Relaxed structures: Fm-3m Al(100) on Pm-3m ErMg(100)

16 cells of Al(100) on 9 of ErMg(100), with [01-1] along [010]; the film is strained by −0.1% and −0.1% in the plane and +0.2% along its normal. The learned potential PET-MAD placed the film on the substrate, for up to three pairs of terminations. DFT then relaxed up to 6 Å on each side of the interface, with the rest of the substrate held and the rest of the film rigid, and the same atoms of each slab alone.

The interface (Al96Er36Mg36), relaxed in r2SCAN+rVV10:
168
Lattice="11.2456 0 0 0 11.2456 0 0 0 40.32" pbc="T T F"
Mg 1.874 1.875 7.11
Mg 5.623 1.875 7.11
Mg 9.371 1.875 7.11
Mg 1.874 5.623 7.11
Mg 5.623 5.623 7.11
Mg 9.371 5.623 7.11
Mg 1.874 9.372 7.11
Mg 5.623 9.372 7.11
Mg 9.371 9.372 7.11
Er 3.747 0 9.095
Er 7.495 0 9.095
Er 11.244 0 9.095
Er 3.747 3.749 9.095
Er 7.495 3.749 9.095
Er 11.244 3.749 9.095
Er 3.747 7.497 9.095
Er 7.495 7.497 9.095
Er 11.244 7.497 9.095
Mg 1.876 1.874 11.036
Mg 5.624 1.874 11.036
Mg 9.373 1.874 11.036
Mg 1.876 5.622 11.036
Mg 5.624 5.622 11.036
Mg 9.373 5.622 11.036
Mg 1.876 9.371 11.036
Mg 5.624 9.371 11.036
Mg 9.373 9.371 11.036
Er 0 0 12.94
Er 3.748 0 12.94
Er 7.497 0 12.94
Er 0 3.748 12.94
Er 3.748 3.748 12.94
Er 7.497 3.748 12.94
Er 0 7.497 12.94
Er 3.748 7.497 12.94
Er 7.497 7.497 12.94
Mg 1.874 1.874 14.814
Mg 5.623 1.874 14.814
Mg 9.371 1.874 14.814
Mg 1.874 5.623 14.814
Mg 5.623 5.623 14.814
Mg 9.371 5.623 14.814
Mg 1.874 9.371 14.814
Mg 5.623 9.371 14.814
Mg 9.371 9.371 14.814
Er 3.748 3.748 16.591
Er 7.526 3.748 16.663
Er 11.214 3.748 16.663
Er 3.748 7.521 16.663
Er 7.52 7.515 16.731
Er 11.22 7.515 16.731
Er 3.748 11.209 16.662
Er 7.52 11.215 16.731
Er 11.22 11.215 16.73
Mg 1.905 1.899 18.381
Mg 5.589 1.899 18.384
Mg 1.906 5.584 18.394
Mg 5.588 5.583 18.396
Mg 9.369 1.908 18.605
Mg 9.369 5.574 18.617
Mg 1.914 9.36 18.609
Mg 5.579 9.359 18.611
Mg 9.369 9.361 18.789
Er 3.744 3.727 20.3
Er 3.744 0.231 20.439
Er 0.242 3.728 20.447
Er 0.236 0.226 20.531
Er 7.257 0.224 20.535
Er 7.249 3.727 20.451
Er 0.234 7.249 20.546
Er 3.744 7.24 20.46
Er 7.256 7.247 20.549
Al 2.249 2.218 22.489
Al 5.23 2.218 22.492
Al 2.25 5.198 22.501
Al 5.229 5.198 22.503
Al 10.737 2.204 22.944
Al 2.241 10.696 22.933
Al 5.236 10.697 22.936
Al 7.982 2.204 22.952
Al 7.982 5.202 22.962
Al 10.738 5.201 22.955
Al 2.238 7.941 22.971
Al 5.239 7.942 22.973
Al 8.005 10.667 23.23
Al 10.712 10.666 23.221
Al 8.009 7.964 23.261
Al 10.71 7.962 23.256
Al 3.737 3.696 24.629
Al 3.736 0.94 24.802
Al 0.982 3.694 24.809
Al 6.492 3.695 24.813
Al 3.737 6.45 24.82
Al 9.361 3.694 24.932
Al 3.737 9.325 24.932
Al 0.978 0.935 24.959
Al 6.494 0.936 24.963
Al 0.98 6.45 24.977
Al 6.494 6.451 24.98
Al 9.361 0.935 25.066
Al 9.361 6.45 25.083
Al 0.979 9.325 25.073
Al 6.494 9.325 25.076
Al 9.361 9.325 25.177
Al 2.355 2.311 26.99
Al 5.117 2.311 26.991
Al 7.927 2.311 27.04
Al 10.792 2.311 27.039
Al 2.355 5.073 26.994
Al 5.117 5.073 26.995
Al 7.927 5.074 27.044
Al 10.793 5.074 27.044
Al 2.355 7.886 27.042
Al 5.118 7.886 27.043
Al 2.355 10.751 27.041
Al 5.118 10.751 27.042
Al 7.925 7.883 27.075
Al 10.795 7.883 27.075
Al 7.925 10.753 27.075
Al 10.795 10.753 27.075
Al 0.925 0.882 29.064
Al 3.737 0.882 29.064
Al 6.548 0.882 29.064
Al 9.36 0.882 29.064
Al 0.925 3.694 29.064
Al 3.737 3.694 29.064
Al 6.548 3.694 29.064
Al 9.36 3.694 29.064
Al 0.925 6.505 29.064
Al 3.737 6.505 29.064
Al 6.548 6.505 29.064
Al 9.36 6.505 29.064
Al 0.925 9.316 29.064
Al 3.737 9.316 29.064
Al 6.548 9.316 29.064
Al 9.36 9.316 29.064
Al 2.329 2.287 31.078
Al 5.14 2.287 31.078
Al 7.952 2.287 31.078
Al 10.763 2.287 31.078
Al 2.329 5.098 31.078
Al 5.14 5.098 31.078
Al 7.952 5.098 31.078
Al 10.763 5.098 31.078
Al 2.329 7.909 31.078
Al 5.14 7.909 31.078
Al 7.952 7.909 31.078
Al 10.763 7.909 31.078
Al 2.329 10.721 31.078
Al 5.14 10.721 31.078
Al 7.952 10.721 31.078
Al 10.763 10.721 31.078
Al 0.923 0.879 33.109
Al 3.735 0.879 33.109
Al 6.546 0.879 33.109
Al 9.357 0.879 33.109
Al 0.923 3.691 33.109
Al 3.735 3.691 33.109
Al 6.546 3.691 33.109
Al 9.357 3.691 33.109
Al 0.923 6.502 33.109
Al 3.735 6.502 33.109
Al 6.546 6.502 33.109
Al 9.357 6.502 33.109
Al 0.923 9.313 33.109
Al 3.735 9.313 33.109
Al 6.546 9.313 33.109
Al 9.357 9.313 33.109

The strained slab of Fm-3m Al(100) alone (Al96), relaxed in r2SCAN+rVV10:
96
Lattice="11.2456 0 0 0 11.2456 0 0 0 24" pbc="T T F"
Al 2.328 2.271 6.856
Al 5.139 2.271 6.856
Al 7.951 2.271 6.856
Al 10.762 2.271 6.856
Al 2.328 5.082 6.856
Al 5.139 5.082 6.856
Al 7.951 5.082 6.856
Al 10.762 5.082 6.856
Al 2.328 7.894 6.856
Al 5.139 7.894 6.856
Al 7.951 7.894 6.856
Al 10.762 7.894 6.856
Al 2.328 10.705 6.856
Al 5.139 10.705 6.856
Al 7.951 10.705 6.856
Al 10.762 10.705 6.856
Al 0.922 0.865 8.883
Al 3.734 0.865 8.883
Al 6.545 0.865 8.883
Al 9.357 0.865 8.883
Al 0.922 3.677 8.883
Al 3.734 3.677 8.883
Al 6.545 3.677 8.883
Al 9.357 3.677 8.883
Al 0.922 6.488 8.883
Al 3.734 6.488 8.883
Al 6.545 6.488 8.883
Al 9.357 6.488 8.883
Al 0.922 9.299 8.883
Al 3.734 9.299 8.883
Al 6.545 9.299 8.883
Al 9.357 9.299 8.883
Al 2.328 2.271 10.949
Al 5.14 2.271 10.949
Al 7.951 2.271 10.949
Al 10.763 2.271 10.949
Al 2.328 5.082 10.949
Al 5.14 5.082 10.949
Al 7.951 5.082 10.949
Al 10.763 5.082 10.949
Al 2.328 7.894 10.949
Al 5.14 7.894 10.949
Al 7.951 7.894 10.949
Al 10.763 7.894 10.949
Al 2.328 10.705 10.949
Al 5.14 10.705 10.949
Al 7.951 10.705 10.949
Al 10.763 10.705 10.949
Al 0.923 0.865 13.011
Al 3.734 0.865 13.011
Al 6.546 0.865 13.011
Al 9.357 0.865 13.011
Al 0.923 3.677 13.011
Al 3.734 3.677 13.011
Al 6.546 3.677 13.011
Al 9.357 3.677 13.011
Al 0.923 6.488 13.011
Al 3.734 6.488 13.011
Al 6.546 6.488 13.011
Al 9.357 6.488 13.011
Al 0.923 9.3 13.011
Al 3.734 9.3 13.011
Al 6.546 9.3 13.011
Al 9.357 9.3 13.011
Al 2.326 2.27 15.025
Al 5.138 2.27 15.025
Al 7.949 2.27 15.025
Al 10.761 2.27 15.025
Al 2.326 5.081 15.025
Al 5.138 5.081 15.025
Al 7.949 5.081 15.025
Al 10.761 5.081 15.025
Al 2.326 7.893 15.025
Al 5.138 7.893 15.025
Al 7.949 7.893 15.025
Al 10.761 7.893 15.025
Al 2.326 10.704 15.025
Al 5.138 10.704 15.025
Al 7.949 10.704 15.025
Al 10.761 10.704 15.025
Al 0.921 0.862 17.055
Al 3.732 0.862 17.055
Al 6.544 0.862 17.055
Al 9.355 0.862 17.055
Al 0.921 3.674 17.055
Al 3.732 3.674 17.055
Al 6.544 3.674 17.055
Al 9.355 3.674 17.055
Al 0.921 6.485 17.055
Al 3.732 6.485 17.055
Al 6.544 6.485 17.055
Al 9.355 6.485 17.055
Al 0.921 9.296 17.055
Al 3.732 9.296 17.055
Al 6.544 9.296 17.055
Al 9.355 9.296 17.055

The interface (Al96Er36Mg36), relaxed in r2SCAN+rVV10:
168
Lattice="11.2456 0 0 0 11.2456 0 0 0 40.32" pbc="T T F"
Er 3.745 0.002 7.451
Er 7.494 0.002 7.451
Er 11.242 0.002 7.451
Er 3.745 3.751 7.451
Er 7.494 3.751 7.451
Er 11.242 3.751 7.451
Er 3.745 7.499 7.451
Er 7.494 7.499 7.451
Er 11.242 7.499 7.451
Mg 1.873 1.878 9.32
Mg 5.622 1.878 9.32
Mg 9.37 1.878 9.32
Mg 1.873 5.626 9.32
Mg 5.622 5.626 9.32
Mg 9.37 5.626 9.32
Mg 1.873 9.375 9.32
Mg 5.622 9.375 9.32
Mg 9.37 9.375 9.32
Er 3.743 0.002 11.247
Er 7.491 0.002 11.247
Er 11.24 0.002 11.247
Er 3.743 3.75 11.247
Er 7.491 3.75 11.247
Er 11.24 3.75 11.247
Er 3.743 7.499 11.247
Er 7.491 7.499 11.247
Er 11.24 7.499 11.247
Mg 1.874 1.874 13.18
Mg 5.623 1.874 13.18
Mg 9.371 1.874 13.18
Mg 1.874 5.623 13.18
Mg 5.623 5.623 13.18
Mg 9.371 5.623 13.18
Mg 1.874 9.371 13.18
Mg 5.623 9.371 13.18
Mg 9.371 9.371 13.18
Er 0 0 15.054
Er 3.748 0 15.054
Er 7.497 0 15.054
Er 0 3.748 15.054
Er 3.748 3.748 15.054
Er 7.497 3.748 15.054
Er 0 7.497 15.054
Er 3.748 7.497 15.054
Er 7.497 7.497 15.054
Mg 9.372 9.372 16.616
Mg 9.372 2.113 17.012
Mg 9.373 5.386 17.011
Mg 2.111 9.37 17.008
Mg 5.39 9.37 17.005
Mg 2.036 2.039 17.261
Mg 5.464 2.04 17.259
Mg 2.037 5.462 17.261
Mg 5.463 5.461 17.259
Er 7.584 7.583 18.368
Er 11.162 7.584 18.369
Er 7.582 11.162 18.367
Er 11.163 11.162 18.368
Er 7.563 3.751 19.34
Er 11.185 3.751 19.342
Er 3.755 7.561 19.335
Er 3.755 11.183 19.322
Er 3.755 3.751 20.275
Mg 9.375 9.374 20.46
Mg 9.375 1.264 20.602
Mg 9.375 6.238 20.605
Mg 1.27 9.375 20.602
Mg 6.237 9.375 20.605
Mg 1.264 1.257 20.739
Mg 6.244 1.256 20.742
Mg 1.26 6.246 20.741
Mg 6.248 6.247 20.744
Al 7.963 7.961 22.659
Al 10.792 7.961 22.657
Al 7.963 10.789 22.658
Al 10.792 10.79 22.656
Al 7.945 2.404 22.753
Al 10.81 2.405 22.751
Al 7.945 5.101 22.756
Al 10.81 5.101 22.754
Al 2.407 7.943 22.754
Al 5.103 7.943 22.756
Al 2.406 10.808 22.755
Al 5.103 10.808 22.757
Al 2.418 2.416 22.893
Al 5.093 2.416 22.895
Al 2.419 5.09 22.893
Al 5.092 5.089 22.895
Al 0.925 0.924 24.716
Al 6.586 0.923 24.718
Al 9.379 0.935 24.693
Al 0.926 6.583 24.717
Al 6.585 6.583 24.718
Al 9.379 6.572 24.694
Al 0.937 9.376 24.694
Al 6.574 9.376 24.695
Al 9.379 9.376 24.68
Al 3.755 0.946 24.817
Al 0.949 3.753 24.816
Al 6.563 3.753 24.818
Al 9.379 3.753 24.763
Al 3.755 6.56 24.817
Al 3.755 9.376 24.764
Al 3.756 3.753 24.947
Al 7.983 2.335 26.831
Al 10.774 2.335 26.831
Al 7.983 5.173 26.831
Al 10.774 5.173 26.831
Al 2.337 7.981 26.831
Al 5.175 7.981 26.831
Al 7.975 7.973 26.819
Al 10.783 7.973 26.819
Al 2.337 10.772 26.831
Al 5.175 10.772 26.831
Al 7.975 10.78 26.819
Al 10.783 10.78 26.819
Al 2.342 2.34 26.864
Al 5.17 2.34 26.864
Al 2.342 5.167 26.864
Al 5.169 5.167 26.864
Al 0.945 0.942 28.848
Al 3.756 0.942 28.848
Al 6.567 0.942 28.848
Al 9.379 0.942 28.848
Al 0.945 3.753 28.848
Al 3.756 3.753 28.848
Al 6.567 3.753 28.848
Al 9.379 3.753 28.848
Al 0.945 6.565 28.848
Al 3.756 6.565 28.848
Al 6.567 6.565 28.848
Al 9.379 6.565 28.848
Al 0.945 9.376 28.848
Al 3.756 9.376 28.848
Al 6.567 9.376 28.848
Al 9.379 9.376 28.848
Al 2.348 2.346 30.863
Al 5.159 2.346 30.863
Al 7.971 2.346 30.863
Al 10.782 2.346 30.863
Al 2.348 5.157 30.863
Al 5.159 5.157 30.863
Al 7.971 5.157 30.863
Al 10.782 5.157 30.863
Al 2.348 7.969 30.863
Al 5.159 7.969 30.863
Al 7.971 7.969 30.863
Al 10.782 7.969 30.863
Al 2.348 10.78 30.863
Al 5.159 10.78 30.863
Al 7.971 10.78 30.863
Al 10.782 10.78 30.863
Al 0.943 0.939 32.893
Al 3.754 0.939 32.893
Al 6.565 0.939 32.893
Al 9.377 0.939 32.893
Al 0.943 3.75 32.893
Al 3.754 3.75 32.893
Al 6.565 3.75 32.893
Al 9.377 3.75 32.893
Al 0.943 6.561 32.893
Al 3.754 6.561 32.893
Al 6.565 6.561 32.893
Al 9.377 6.561 32.893
Al 0.943 9.373 32.893
Al 3.754 9.373 32.893
Al 6.565 9.373 32.893
Al 9.377 9.373 32.893
